Relaxed surfaces of Ti2GaBe3 (P63/mmc)

Miller indices refer to the conventional cell with roughly a = 4.7 Å, c = 7.6 Å. A slab's termination, or an adsorbate's site, needn't be the most stable one. Unless it was free, the lattice is the bulk crystal's, which may come from another functional.

A (0001) slab (12 Be, 4 Ga and 8 Ti atoms, net moment 10.2 μB), relaxed in r2SCAN with the first 8 atoms held:
24
Lattice="4.6883 0 0 -2.3442 4.0602 0 0 0 28.4999" pbc="T T F"
Ga 0 0 11.655
Ti 0 2.707 12.161
Be 1.248 0.721 13.554
Be 3.44 0.721 13.554
Be 2.344 2.619 13.554
Ti 0 2.707 14.946
Ga 0 0 15.453
Ti 2.344 1.353 15.959
Ti 0 2.707 7.473
Ga 0 0 7.724
Ti 2.344 1.353 8.388
Be 0 1.43 9.747
Be -1.106 3.345 9.747
Be 1.106 3.345 9.747
Ti 2.344 1.353 11.151
Be 0 1.445 17.341
Be -1.093 3.338 17.341
Be 1.093 3.338 17.341
Ti 2.344 1.353 18.828
Ga 0 0 19.192
Ti 0 2.707 19.843
Be 1.184 0.684 21.067
Be 3.504 0.684 21.067
Be 2.344 2.692 21.067

A (10-10) slab (18 Be, 6 Ga and 12 Ti atoms, net moment 14.5 μB), relaxed in r2SCAN:
36
Lattice="4.6883 0 0 0 7.5963 0 0 0 25.7028" pbc="T T F"
Ti 0 4.381 7.52
Be 2.344 5.697 7.502
Ti 0 7.013 7.52
Be 1.046 1.899 8.271
Be 3.643 1.899 8.271
Ga 2.344 0.037 8.713
Ga 2.344 3.761 8.713
Be 1.103 5.697 9.519
Be 3.585 5.697 9.519
Ti 0 0.477 10.146
Ti 0 3.322 10.146
Be 2.344 1.899 10.226
Be 0 5.697 11.41
Ti 2.344 4.31 11.509
Ti 2.344 7.084 11.509
Be 1.249 1.899 12.121
Be 3.439 1.899 12.121
Ga 0 0 12.851
Ga 0 3.798 12.851
Be 1.249 5.697 13.582
Be 3.439 5.697 13.582
Ti 2.344 0.512 14.194
Ti 2.344 3.286 14.194
Be 0 1.899 14.292
Be 2.344 5.697 15.477
Ti 0 4.275 15.557
Ti 0 7.12 15.557
Be 1.103 1.899 16.184
Be 3.585 1.899 16.184
Ga 2.344 3.835 16.989
Ga 2.344 7.559 16.989
Be 1.046 5.697 17.432
Be 3.643 5.697 17.432
Ti 0 0.583 18.183
Be 2.344 1.899 18.201
Ti 0 3.215 18.183

A (10-11) slab (18 Be, 6 Ga and 12 Ti atoms, net moment 14.2 μB), relaxed in r2SCAN with the first 12 atoms held:
36
Lattice="4.6883 0 0 2.3442 8.6133 0 0 0 24.8665" pbc="T T F"
Be 1.096 2.771 10.931
Be 3.592 2.771 10.931
Ga 2.344 4.785 11.19
Be 3.592 6.8 11.45
Be 5.784 6.8 11.45
Ti 2.344 0.606 12.026
Be 4.688 1.876 12.605
Ti 4.688 4.594 12.623
Ga 2.344 8.135 12.981
Ti 2.344 3.063 13.339
Be 2.344 5.781 13.357
Ti 4.688 7.051 13.936
Be 3.569 4.743 7.573
Be 5.808 4.743 7.573
Ga 4.688 6.742 7.589
Be 3.464 8.595 8.123
Be 5.913 8.595 8.123
Ti 4.688 2.544 8.44
Be 2.344 3.818 9.041
Ti 2.344 6.484 8.99
Ga 2.344 1.5 9.346
Ti 4.688 4.922 9.802
Be 4.688 7.68 9.816
Ti 4.688 0.363 10.333
Be 1.233 0.853 14.514
Be 3.456 0.853 14.514
Ga 4.688 2.862 14.732
Be 3.451 4.9 15.031
Be 5.926 4.9 15.031
Ti 2.344 7.31 15.63
Ti 2.344 2.695 16.169
Be 4.688 8.606 16.168
Ga 4.688 6.291 16.682
Be 4.688 3.916 16.825
Ti 4.688 1.206 16.88
Ti 2.344 5.063 17.364

A (10-12) slab (48 Be, 16 Ga and 32 Ti atoms, net moment 36.7 μB), relaxed in r2SCAN with the first 36 atoms held:
96
Lattice="9.3766 0 0 0 11.1195 0 0 0 25.7948" pbc="T T F"
Ti 0 0.964 11.048
Ti 4.688 0.964 11.048
Be 2.344 8.399 11.201
Be 7.032 8.399 11.201
Ga 0 5.189 11.603
Ga 4.688 5.189 11.603
Ga 2.344 10.749 11.603
Ga 7.032 10.749 11.603
Be 2.344 1.979 12.005
Be 7.032 1.979 12.005
Ti 0 9.415 12.158
Ti 4.688 9.415 12.158
Be 1.248 7.013 12.498
Be 3.44 7.013 12.498
Be 5.936 7.013 12.498
Be 8.128 7.013 12.498
Ti 2.344 4.547 12.897
Ti 7.032 4.547 12.897
Ti 0 2.867 13.082
Ti 4.688 2.867 13.082
Be 1.096 0.401 13.482
Be 3.592 0.401 13.482
Be 5.784 0.401 13.482
Be 8.281 0.401 13.482
Ti 2.344 9.118 13.822
Ti 7.032 9.118 13.822
Be 0 5.434 13.974
Be 4.688 5.434 13.974
Ga 2.344 2.224 14.377
Ga 7.032 2.224 14.377
Ga 0 7.784 14.377
Ga 4.688 7.784 14.377
Be 0 10.134 14.779
Be 4.688 10.134 14.779
Ti 2.344 6.45 14.932
Ti 7.032 6.45 14.932
Ti 2.344 10.53 7.504
Ti 0.024 8.849 7.687
Ti 4.664 8.849 7.687
Be 1.109 6.336 8.076
Be 3.579 6.336 8.076
Be 5.855 6.349 8.074
Be 8.21 6.349 8.074
Ti 2.344 3.951 8.336
Ti 7.032 3.949 8.356
Be 0.089 0.22 8.546
Be 4.599 0.22 8.546
Ga 4.691 2.54 8.711
Ga 9.374 2.54 8.711
Ga 2.344 8.155 8.782
Ga 7.032 8.195 8.802
Be 4.695 4.87 9.23
Be 9.37 4.87 9.23
Ti 7.032 1.23 9.329
Ti 2.344 1.282 9.422
Be 1.12 9.957 9.778
Be 3.568 9.957 9.778
Be 5.765 9.964 9.77
Be 8.3 9.964 9.77
Ti 4.693 7.546 10.082
Ti 9.372 7.546 10.082
Ti 2.344 5.756 10.261
Ti 7.032 5.752 10.293
Be 5.93 3.343 10.681
Be 8.135 3.343 10.681
Be 1.235 3.36 10.684
Be 3.453 3.36 10.684
Be 1.107 4.074 15.298
Be 3.581 4.074 15.298
Be 5.795 4.072 15.296
Be 8.27 4.072 15.296
Ti 4.698 1.658 15.666
Ti 9.367 1.658 15.666
Ti 2.344 10.997 15.942
Ti 7.032 10.995 15.89
Be 1.25 8.579 16.163
Be 3.438 8.579 16.163
Be 5.908 8.581 16.217
Be 8.157 8.581 16.217
Ti 4.698 6.163 16.625
Ti 9.367 6.163 16.625
Be 7.032 2.536 16.744
Be 2.344 2.517 16.771
Ga 0.057 10.322 17.207
Ga 4.631 10.322 17.207
Ga 2.344 4.839 17.276
Ga 7.032 4.87 17.266
Be 2.344 7.103 17.265
Be 7.032 7.162 17.303
Ti 4.709 3.457 17.628
Ti 9.356 3.457 17.628
Be 1.116 1.11 17.844
Be 3.573 1.11 17.844
Be 5.874 1.045 17.905
Be 8.191 1.045 17.905
Ti 7.032 9.746 18.22

A (10-13) slab (30 Be, 10 Ga and 20 Ti atoms, net moment 23.7 μB), relaxed in r2SCAN with the first 20 atoms held:
60
Lattice="4.6883 0 0 2.3442 14.3551 0 0 0 25.2171" pbc="T T F"
Ti 2.344 10.03 10.644
Be 3.44 12.526 10.729
Be 5.936 12.526 10.729
Ti 2.344 0.594 10.859
Be 4.688 4.238 11.422
Ga 2.344 7.465 11.647
Be 4.688 10.692 11.873
Ti 2.344 14.336 12.435
Be 1.248 2.403 12.566
Be 3.44 2.403 12.566
Ti 2.344 4.9 12.65
Ga 4.688 12.92 12.721
Ti 4.688 6.584 12.793
Be 3.592 9.081 12.877
Be 5.784 9.081 12.877
Ti 2.344 11.504 13.008
Be 2.344 0.793 13.57
Ga 4.688 4.02 13.796
Be 2.344 7.247 14.021
Ti 4.688 10.891 14.583
Ga 2.344 14.348 7.415
Be 2.344 3.207 7.865
Ti 4.688 6.879 8.207
Ga 2.344 5.438 8.293
Be 3.479 9.265 8.401
Be 5.898 9.265 8.401
Ti 2.344 11.811 8.352
Ti 4.688 13.539 8.534
Be 1.217 1.575 8.661
Be 3.472 1.575 8.661
Ti 4.688 4.025 8.686
Be 2.344 7.604 9.257
Ga 4.688 10.947 9.439
Be 2.344 14.175 9.768
Ti 2.344 3.404 10.278
Be 1.109 5.827 10.38
Be 3.579 5.827 10.38
Ti 4.688 8.301 10.449
Ga 4.688 2.027 10.616
Be 3.438 13.293 14.723
Be 5.938 13.293 14.723
Ti 4.688 1.414 14.835
Ga 2.344 9.467 14.841
Ti 2.344 3.196 14.991
Be 1.238 5.652 15.054
Be 3.451 5.652 15.054
Ti 4.688 8.059 15.127
Be 2.344 11.657 15.797
Ga 2.344 0.55 15.994
Be 4.688 3.895 16.179
Ti 2.344 7.473 16.733
Be 3.559 9.915 16.782
Be 5.817 9.915 16.782
Ti 4.688 12.324 16.9
Be 1.134 2.236 17.037
Be 3.555 2.236 17.037
Ti 2.344 14.063 17.015
Ga 4.688 6.07 17.138
Ti 2.344 4.62 17.228
Be 4.688 8.311 17.575

A (11-20) slab (30 Be, 10 Ga and 20 Ti atoms, net moment 24.5 μB), relaxed in r2SCAN:
60
Lattice="7.5963 0 0 0 8.1204 0 0 0 26.2687" pbc="T T F"
Be 1.899 3.451 7.54
Be 5.697 4.669 7.54
Ga 0 0 8.4
Ga 3.798 0 8.4
Be 1.899 1.409 8.48
Ti 4.25 2.713 8.458
Ti 7.144 2.713 8.458
Ti 0.452 5.407 8.458
Ti 3.346 5.407 8.458
Be 5.697 6.711 8.48
Be 1.899 3.343 9.617
Be 5.697 4.777 9.617
Be 5.697 0.712 9.683
Be 1.899 7.408 9.683
Ti 0.498 1.351 10.777
Ti 3.3 1.351 10.777
Be 5.697 2.613 10.772
Ga 0 4.06 10.806
Ga 3.798 4.06 10.806
Be 1.899 5.507 10.772
Ti 4.296 6.769 10.777
Ti 7.098 6.769 10.777
Be 5.697 0.718 11.898
Be 1.899 7.403 11.898
Be 1.899 3.333 12.05
Be 5.697 4.787 12.05
Ga 0 0 13.134
Ga 3.798 0 13.134
Be 1.899 1.429 13.134
Ti 4.305 2.699 13.134
Ti 7.089 2.699 13.134
Ti 0.507 5.421 13.134
Ti 3.291 5.421 13.134
Be 5.697 6.692 13.134
Be 1.899 3.333 14.219
Be 5.697 4.787 14.219
Be 5.697 0.718 14.371
Be 1.899 7.403 14.371
Ti 0.498 1.351 15.492
Ti 3.3 1.351 15.492
Be 5.697 2.613 15.497
Ga 0 4.06 15.462
Ga 3.798 4.06 15.462
Be 1.899 5.507 15.497
Ti 4.296 6.769 15.492
Ti 7.098 6.769 15.492
Be 5.697 0.712 16.585
Be 1.899 7.408 16.585
Be 1.899 3.343 16.652
Be 5.697 4.777 16.652
Be 1.899 1.409 17.789
Ti 4.25 2.713 17.811
Ti 7.144 2.713 17.811
Ti 0.452 5.407 17.811
Ti 3.346 5.407 17.811
Be 5.697 6.711 17.789
Ga 0 0 17.869
Ga 3.798 0 17.869
Be 1.899 3.451 18.729
Be 5.697 4.669 18.729

A (11-22) slab (36 Be, 12 Ga and 24 Ti atoms, net moment 29.6 μB), relaxed in r2SCAN:
72
Lattice="8.1204 0 0 0 8.9266 0 0 0 26.6689" pbc="T T F"
Be 1.353 4.765 7.661
Ti 5.414 6.084 8.146
Ti 6.781 1.598 8.157
Ga 0.024 6.501 8.24
Ga 4.045 1.974 8.308
Be 3.312 4.197 8.378
Be 7.523 4.199 8.467
Be 0.719 8.708 8.46
Be 4.749 8.686 8.529
Ti 2.72 6.875 8.624
Ti 1.343 2.404 8.654
Be 5.522 3.625 9.298
Be 6.712 8.064 9.309
Ti 2.704 0.323 10.077
Ti 1.393 4.782 10.126
Be 7.405 3.051 10.292
Ga 4.082 5.222 10.346
Be 4.789 7.505 10.277
Ga 0.001 0.786 10.394
Be 3.345 2.942 10.402
Be 0.729 7.412 10.401
Ti 6.768 5.671 10.535
Ti 5.439 1.212 10.56
Be 2.623 6.843 11.348
Be 1.449 2.385 11.365
Ti 5.413 3.57 12.089
Ti 6.77 8.033 12.081
Be 3.348 1.804 12.268
Ga 8.11 4.013 12.337
Be 0.713 6.273 12.265
Ga 4.065 8.471 12.33
Be 7.387 1.734 12.415
Be 4.791 6.197 12.4
Ti 2.713 4.428 12.596
Ti 1.352 8.891 12.613
Be 5.496 1.151 13.342
Be 6.685 5.621 13.327
Ti 1.348 2.345 14.073
Ti 2.708 6.808 14.056
Be 7.39 0.576 14.269
Ga 4.071 2.759 14.332
Be 4.794 5.039 14.253
Ga 8.116 7.228 14.339
Be 3.347 0.5 14.404
Be 0.712 4.969 14.401
Ti 6.767 3.203 14.579
Ti 5.411 7.666 14.588
Be 2.611 4.387 15.304
Be 1.437 8.856 15.321
Ti 5.413 1.101 16.133
Ti 6.741 5.561 16.109
Ga 8.099 1.551 16.323
Be 0.715 3.831 16.267
Ga 4.059 5.987 16.275
Be 3.331 8.287 16.268
Be 4.776 3.722 16.377
Be 7.392 8.194 16.392
Ti 2.667 1.99 16.543
Ti 1.356 6.449 16.592
Be 6.659 3.148 17.371
Be 5.469 7.635 17.36
Ti 2.717 4.369 18.015
Ti 1.34 8.824 18.045
Be 7.432 7.013 18.14
Be 4.657 2.574 18.202
Be 3.342 6.991 18.208
Be 0.748 2.575 18.291
Ga 4.037 0.271 18.429
Ga 0.016 4.799 18.361
Ti 6.767 0.689 18.522
Ti 5.4 5.175 18.512
Be 2.707 2.007 19.008

A (20-21) slab (36 Be, 12 Ga and 24 Ti atoms, net moment 28.2 μB), relaxed in r2SCAN with the first 26 atoms held:
72
Lattice="4.6883 0 0 2.3442 15.7258 0 0 0 26.01" pbc="T T F"
Ga 2.344 2.621 10.815
Ti 2.344 14.817 11.273
Be 3.592 8.311 11.59
Be 5.784 8.311 11.59
Ti 4.688 10.798 11.599
Be 2.344 0.414 11.717
Ga 2.344 6.29 11.796
Be 2.344 12.167 11.874
Ti 4.688 1.782 11.992
Be 1.096 4.27 12.001
Be 3.592 4.27 12.001
Ti 4.688 13.489 12.319
Ga 2.344 9.96 12.776
Ti 4.688 6.43 13.234
Ti 2.344 2.411 13.561
Be 3.592 15.65 13.551
Be 5.784 15.65 13.551
Be 2.344 7.753 13.678
Be 4.688 3.78 13.835
Ga 2.344 13.629 13.757
Ti 4.688 9.121 13.953
Be 3.592 11.608 13.963
Be 5.784 11.608 13.963
Ti 2.344 5.102 14.28
Ga 4.688 1.573 14.737
Ti 4.688 13.769 15.195
Ti 2.344 0.115 7.431
Ti 2.344 11.959 7.733
Ga 4.688 7.322 7.844
Be 4.688 1.396 7.851
Be 3.473 9.282 7.904
Be 5.904 9.282 7.904
Be 4.688 13.287 8.044
Ti 2.344 2.796 8.084
Be 1.16 5.284 8.229
Be 3.528 5.284 8.229
Ti 2.344 14.531 8.442
Ga 4.688 11.064 8.741
Ti 2.344 7.431 9.254
Be 1.116 0.98 9.636
Be 3.572 0.98 9.636
Ti 4.688 3.416 9.592
Be 4.688 8.8 9.779
Be 2.344 4.803 9.924
Ga 4.688 14.7 9.877
Ti 2.344 10.187 9.974
Be 3.444 12.656 10.034
Be 5.933 12.656 10.034
Ti 4.688 6.129 10.355
Be 1.246 7.261 15.526
Be 3.443 7.261 15.526
Ti 2.344 9.73 15.579
Be 2.344 15.093 15.65
Ga 4.688 5.208 15.679
Be 4.688 11.121 15.777
Ti 2.344 0.756 15.869
Be 1.229 3.212 15.931
Be 3.459 3.212 15.931
Ti 2.344 12.491 16.293
Ga 4.688 8.856 16.82
Ti 2.344 5.362 17.118
Be 3.501 14.625 17.421
Be 5.875 14.625 17.421
Ti 4.688 1.364 17.486
Be 4.688 6.626 17.509
Be 3.468 10.646 17.647
Be 5.908 10.646 17.647
Be 2.344 2.752 17.745
Ga 4.688 12.598 17.742
Ti 2.344 7.957 17.826
Ti 4.688 4.075 18.146
Ga 2.344 0.569 18.539

A (20-23) slab (42 Be, 14 Ga and 28 Ti atoms, net moment 33.2 μB), relaxed in r2SCAN with the first 36 atoms held:
84
Lattice="4.6883 0 0 2.3442 19.4726 0 0 0 26.3601" pbc="T T F"
Ti 4.688 13.942 10.932
Ga 2.344 3.387 11.143
Ti 2.344 7.648 11.091
Ti 4.688 18.598 11.196
Ti 2.344 12.305 11.355
Be 1.096 5.319 11.769
Be 3.592 5.319 11.769
Be 2.344 14.973 11.872
Ga 2.344 17.356 11.935
Be 4.688 0.267 11.999
Be 1.248 9.921 12.102
Be 3.44 9.921 12.102
Ti 4.688 2.935 12.516
Ga 4.688 11.853 12.727
Ti 4.688 16.115 12.675
Ti 4.688 7.592 12.78
Ti 2.344 1.299 12.939
Be 3.44 13.786 13.353
Be 5.936 13.786 13.353
Be 2.344 3.967 13.456
Ga 2.344 6.35 13.519
Be 2.344 8.733 13.583
Be 3.592 18.387 13.686
Be 5.784 18.387 13.686
Ti 2.344 11.402 14.1
Ga 4.688 0.847 14.311
Ti 4.688 5.109 14.258
Ti 2.344 16.058 14.364
Ti 4.688 9.765 14.522
Be 1.248 2.78 14.937
Be 3.44 2.78 14.937
Be 4.688 12.433 15.04
Ga 4.688 14.817 15.103
Be 4.688 17.2 15.167
Be 1.096 7.381 15.269
Be 3.592 7.381 15.269
Be 1.121 3.948 7.564
Be 3.567 3.948 7.564
Ti 2.344 16.556 7.875
Ga 4.688 5.93 7.956
Ti 4.688 1.63 8.076
Ti 4.688 14.915 8.284
Ga 2.344 0.327 8.654
Be 4.688 17.463 8.744
Be 2.344 2.708 8.825
Be 1.224 7.666 8.838
Be 3.464 7.666 8.838
Be 3.556 12.489 9.082
Be 5.821 12.489 9.082
Ti 2.344 5.428 9.273
Ga 2.344 14.412 9.493
Ti 2.344 18.65 9.546
Ti 2.344 10.185 9.619
Ti 4.688 3.732 9.787
Be 3.575 16.324 10.218
Be 5.801 16.324 10.218
Be 4.688 6.472 10.325
Ga 4.688 8.955 10.305
Be 1.105 1.427 10.494
Be 3.583 1.427 10.494
Be 4.688 11.281 10.456
Ti 2.344 0.47 15.66
Ga 2.344 9.312 15.848
Ti 2.344 13.604 15.846
Ti 2.344 5.066 15.955
Ti 2.344 18.212 16.191
Be 3.581 11.267 16.523
Be 5.796 11.267 16.523
Be 4.688 1.483 16.629
Be 4.688 6.227 16.732
Ga 4.688 3.879 16.778
Be 3.465 15.859 16.796
Be 5.911 15.859 16.796
Ti 4.688 8.871 17.223
Ti 2.344 2.554 17.356
Ti 4.688 13.485 17.543
Ga 4.688 17.729 17.521
Ti 2.344 7.286 17.656
Be 1.221 0.238 17.896
Be 3.467 0.238 17.896
Be 2.344 9.933 18.1
Be 2.344 14.527 18.072
Ga 2.344 12.272 18.408
Ti 4.688 10.944 18.846

A (11-21) slab (30 Be, 10 Ga and 20 Ti atoms, net moment 24.3 μB), relaxed in r2SCAN with the first 21 atoms held:
60
Lattice="8.1204 0 0 4.0602 7.9498 0 0 0 25.827" pbc="T T F"
Ti 2.707 1.763 11.121
Ga 8.12 2.247 11.27
Ti 5.414 2.731 11.419
Be 4.781 0.109 11.757
Be 9.562 4.061 11.83
Be 0.721 0.064 11.903
Ti 5.414 5.392 12.241
Ga 8.12 5.876 12.39
Ti 10.827 6.36 12.539
Be 3.34 3.738 12.877
Be 6.679 7.691 12.95
Be 7.4 3.693 13.022
Ti 6.767 1.072 13.36
Ga 4.06 1.556 13.51
Ti 1.353 2.039 13.659
Be 4.781 7.368 13.997
Be 5.501 3.37 14.07
Be 8.841 7.323 14.142
Ti 9.474 4.701 14.48
Ga 4.06 5.185 14.63
Ti 6.767 5.669 14.779
Be 8.765 1.36 7.621
Be 9.433 5.478 7.645
Ti 5.437 6.812 7.828
Ga 8.12 7.296 7.846
Ti 10.859 7.702 8.094
Be 2.639 1.08 8.544
Be 3.29 5.122 8.521
Be 7.5 5.107 8.618
Ti 6.824 2.503 8.87
Ga 4.057 2.948 8.959
Ti 9.481 3.405 9.164
Be 5.496 4.738 9.542
Be 0.729 0.778 9.596
Be 4.767 0.787 9.641
Ti 9.502 6.099 10.038
Ga 4.073 6.556 10.174
Ti 6.768 7.037 10.268
Be 6.672 0.455 10.688
Be 7.396 4.411 10.65
Be 3.338 4.368 10.773
Be 7.401 3.067 15.12
Be 10.724 6.981 15.206
Be 3.345 3.022 15.261
Ti 2.686 0.387 15.619
Ga 8.117 0.861 15.698
Ti 5.419 1.345 15.917
Be 1.407 2.71 16.313
Be 4.761 6.65 16.29
Be 8.831 6.658 16.262
Ti 5.417 4.025 16.757
Ga 8.109 4.498 16.956
Ti 2.75 4.944 17.02
Be 3.368 2.309 17.244
Be 7.418 2.313 17.306
Be 6.674 6.331 17.359
Ti 10.842 7.706 17.801
Ga 4.06 0.202 17.993
Ti 1.381 0.642 18.043
Be 4.689 6.109 18.27

A (11-23) slab (36 Be, 12 Ga and 24 Ti atoms, net moment 29.2 μB), relaxed in r2SCAN with the first 29 atoms held:
72
Lattice="8.1204 0 0 4.0602 10.3518 0 0 0 24.9653" pbc="T T F"
Ti 6.767 4.353 10.704
Be 4.781 6.223 10.735
Be 1.441 0.996 10.79
Be 8.841 6.12 10.846
Ti 10.827 7.99 10.876
Ga 8.12 8.361 11.22
Be 3.34 0.251 11.595
Ti 5.414 8.733 11.564
Be 7.4 0.148 11.706
Ti 5.414 2.018 11.736
Be 2.619 5.375 11.65
Ga 8.12 2.389 12.08
Ti 2.707 2.761 12.425
Be 8.841 4.631 12.455
Be 9.562 9.755 12.511
Be 4.781 4.527 12.566
Ti 6.767 6.397 12.597
Ga 4.06 6.769 12.941
Ti 9.474 7.141 13.285
Be 11.46 9.01 13.315
Be 6.679 3.783 13.371
Be 7.4 8.907 13.426
Ti 1.353 0.425 13.457
Ga 4.06 0.797 13.801
Ti 6.767 1.168 14.145
Be 4.781 3.038 14.175
Be 5.501 8.162 14.231
Be 8.841 2.935 14.287
Ti 2.707 4.805 14.317
Ti 6.769 0.898 7.55
Be 8.971 9.444 7.623
Ga 4.016 1.199 7.721
Be 9.454 4.055 7.656
Ti 1.362 1.614 8.223
Be 3.308 3.366 8.237
Be 7.5 3.351 8.343
Be 10.79 8.56 8.338
Ti 5.407 5.24 8.383
Ga 8.127 5.63 8.578
Be 5.501 2.617 9.047
Ti 2.727 5.955 8.958
Be 8.874 7.81 9.05
Ti 6.777 9.541 9.124
Be 4.668 7.683 9.193
Ga 4.109 9.951 9.461
Ti 9.492 10.347 9.82
Be 7.396 1.843 9.901
Be 6.675 6.953 9.911
Be 3.348 1.725 9.982
Ti 9.5 3.581 10.067
Ga 4.069 3.986 10.374
Ga 8.125 5.171 14.621
Ti 5.433 5.559 15.006
Be 7.41 7.433 15.031
Be 2.598 2.189 15.098
Be 3.35 7.31 15.13
Ti 9.483 9.171 15.21
Ga 4.105 9.543 15.585
Be 0.601 1.471 15.832
Be 9.538 6.561 15.943
Ti 6.758 9.95 15.882
Be 4.79 1.386 15.999
Ti 6.79 3.218 16.033
Ga 4.072 3.596 16.402
Ti 9.483 3.942 16.628
Be 3.366 5.797 16.61
Be 6.716 0.609 16.681
Be 7.451 5.794 16.731
Ti 5.434 7.496 16.82
Ga 8.068 7.954 17.32
Be 8.947 10.07 17.394
Ti 10.788 8.228 17.467

A (21-30) slab (42 Be, 14 Ga and 28 Ti atoms, net moment 34.5 μB), relaxed in r2SCAN:
84
Lattice="7.5963 0 0 0 12.4041 0 0 0 24.9307" pbc="T T F"
Ti 4.305 11.491 7.485
Ti 7.09 11.491 7.485
Be 5.697 5.295 7.592
Be 1.899 10.228 7.742
Ga 0.005 8.851 7.803
Ga 3.793 8.851 7.803
Be 1.899 4.142 7.867
Be 5.697 1.256 8.167
Be 5.697 7.478 8.15
Ti 0.445 6.21 8.38
Ti 3.353 6.21 8.38
Be 1.899 12.246 8.471
Ti 4.292 3.556 8.862
Ti 7.103 3.556 8.862
Be 5.697 9.781 8.967
Be 1.899 2.341 9.211
Be 1.899 8.4 9.229
Ga 0.038 0.926 9.353
Ga 3.76 0.926 9.353
Be 5.697 5.786 9.616
Be 5.697 11.878 9.686
Be 1.899 4.385 9.918
Ti 0.47 10.638 9.9
Ti 3.328 10.638 9.9
Ti 4.297 7.967 10.404
Ti 7.098 7.967 10.404
Be 5.697 1.837 10.472
Be 1.899 6.736 10.64
Be 1.899 0.434 10.761
Ga 3.803 5.318 10.94
Ga 7.591 5.318 10.94
Be 5.697 10.219 11.129
Be 5.697 3.899 11.192
Ti 0.502 2.662 11.439
Ti 3.296 2.662 11.439
Be 1.899 8.816 11.394
Be 5.697 6.265 12.035
Ti 4.311 12.401 11.953
Ti 7.084 12.401 11.953
Be 1.899 11.159 12.195
Be 1.899 4.84 12.307
Ga 0 9.746 12.465
Ga 3.798 9.746 12.465
Be 5.697 2.248 12.623
Be 5.697 8.333 12.736
Be 1.899 0.823 12.896
Ti 0.512 7.091 12.977
Ti 3.286 7.091 12.977
Ti 4.3 4.426 13.492
Ti 7.095 4.426 13.492
Be 5.697 10.676 13.537
Be 1.899 3.189 13.739
Be 1.899 9.273 13.801
Ga 0.005 1.77 13.99
Ga 3.793 1.77 13.99
Be 5.697 6.654 14.169
Be 5.697 0.352 14.291
Be 1.899 5.251 14.459
Ti 0.499 11.525 14.526
Ti 3.3 11.525 14.526
Be 5.697 2.703 15.013
Ti 4.268 8.854 15.03
Ti 7.126 8.854 15.03
Be 1.899 7.614 15.245
Be 1.899 1.302 15.315
Ga 3.836 6.162 15.578
Ga 7.559 6.162 15.578
Be 5.697 4.747 15.72
Be 5.697 11.092 15.702
Be 1.899 9.711 15.964
Ti 0.494 3.532 16.068
Ti 3.305 3.532 16.068
Be 5.697 7.246 16.46
Ti 4.243 0.879 16.551
Ti 7.151 0.879 16.551
Be 1.899 5.832 16.764
Be 1.899 12.015 16.781
Be 5.697 2.946 17.064
Ga 3.803 10.642 17.127
Ga 7.591 10.642 17.127
Be 5.697 9.265 17.189
Be 1.899 1.793 17.338
Ti 0.507 8.001 17.445
Ti 3.291 8.001 17.445

A (10-13) slab (60 Be, 20 Ga and 40 Ti atoms, net moment 46.7 μB), relaxed in r2SCAN:
120
Lattice="9.3766 0 0 2.3442 14.3551 0 0 0 25.4426" pbc="T T F"
Ga 9.376 0.035 7.406
Be 2.389 3.177 7.894
Be 6.988 3.178 7.896
Ti 4.687 6.86 8.203
Ti 9.378 6.851 8.205
Ga 2.347 5.412 8.302
Ga 7.031 5.413 8.302
Ti 2.344 11.84 8.344
Be 3.48 9.249 8.378
Be 5.896 9.249 8.377
Be 8.172 9.248 8.375
Be 10.584 9.247 8.377
Ti 7.033 11.777 8.404
Ti 4.691 13.546 8.546
Ti 9.373 13.546 8.546
Be 1.248 1.567 8.685
Be 3.519 1.585 8.733
Be 5.859 1.585 8.734
Be 8.129 1.567 8.687
Ti 4.688 4.009 8.749
Ti 9.377 4.001 8.702
Be 2.344 7.591 9.248
Be 7.033 7.592 9.245
Ga 4.675 10.95 9.4
Ga 9.39 10.95 9.4
Be 7.032 14.195 9.682
Be 2.344 14.18 9.77
Ti 2.336 3.407 10.324
Ti 7.041 3.406 10.325
Be 1.107 5.824 10.383
Be 3.58 5.828 10.387
Be 5.798 5.83 10.386
Be 8.269 5.825 10.382
Ti 4.685 8.294 10.423
Ti 9.38 8.295 10.424
Ti 2.344 10.053 10.578
Ti 7.033 10.075 10.569
Ga 4.688 2.03 10.685
Ga 9.377 2.021 10.65
Be 3.448 12.53 10.72
Be 5.936 12.547 10.707
Be 8.129 12.547 10.706
Be 10.618 12.529 10.719
Ti 2.354 0.58 10.885
Ti 7.023 0.58 10.886
Be 9.377 4.244 11.437
Be 4.689 4.261 11.447
Ga 2.345 7.454 11.638
Ga 7.032 7.464 11.633
Be 4.686 10.709 11.828
Be 9.379 10.708 11.828
Ti 2.344 14.334 12.476
Ti 7.033 14.335 12.491
Be 1.25 2.394 12.632
Be 3.429 2.4 12.633
Be 5.948 2.401 12.633
Be 8.126 2.396 12.632
Ti 2.339 4.899 12.656
Ti 7.038 4.905 12.658
Ga 4.688 12.92 12.721
Ga 9.377 12.92 12.721
Ti 4.694 6.585 12.787
Ti 9.371 6.58 12.784
Be 3.603 9.085 12.809
Be 5.782 9.09 12.81
Be 8.283 9.089 12.811
Be 10.462 9.083 12.81
Ti 2.344 11.504 12.952
Ti 7.032 11.506 12.966
Be 2.347 0.776 13.615
Be 7.03 0.777 13.614
Ga 4.688 4.031 13.804
Ga 9.377 4.021 13.81
Be 2.344 7.224 13.996
Be 7.032 7.24 14.006
Ti 4.678 10.904 14.557
Ti 9.386 10.904 14.557
Be 3.441 13.293 14.736
Be 5.929 13.31 14.723
Be 8.136 13.31 14.724
Be 10.624 13.293 14.736
Ga 2.344 9.455 14.758
Ga 7.032 9.464 14.793
Ti 4.688 1.431 14.865
Ti 9.376 1.41 14.873
Ti 2.347 3.19 15.019
Ti 7.029 3.19 15.018
Be 1.234 5.655 15.056
Be 3.452 5.656 15.055
Be 5.926 5.661 15.06
Be 8.14 5.659 15.061
Ti 4.696 8.077 15.118
Ti 9.368 8.078 15.118
Be 7.032 11.659 15.672
Be 2.344 11.645 15.761
Ga 2.358 0.535 16.042
Ga 7.019 0.534 16.043
Be 4.689 3.894 16.194
Be 9.376 3.893 16.198
Ti 2.344 7.476 16.693
Ti 7.032 7.484 16.74
Be 3.514 9.9 16.71
Be 10.551 9.899 16.709
Be 5.785 9.918 16.757
Be 8.28 9.918 16.756
Ti 4.686 12.294 16.896
Ti 9.38 12.294 16.897
Ti 2.344 14.063 17.038
Be 1.137 2.236 17.066
Be 3.553 2.236 17.064
Be 5.825 2.237 17.066
Be 8.237 2.237 17.067
Ga 4.686 6.073 17.141
Ga 9.378 6.072 17.14
Ti 7.032 13.999 17.099
Ti 2.345 4.625 17.24
Ti 7.031 4.634 17.237
Be 4.644 8.308 17.548
Be 9.422 8.307 17.547
Ga 7.033 11.45 18.036
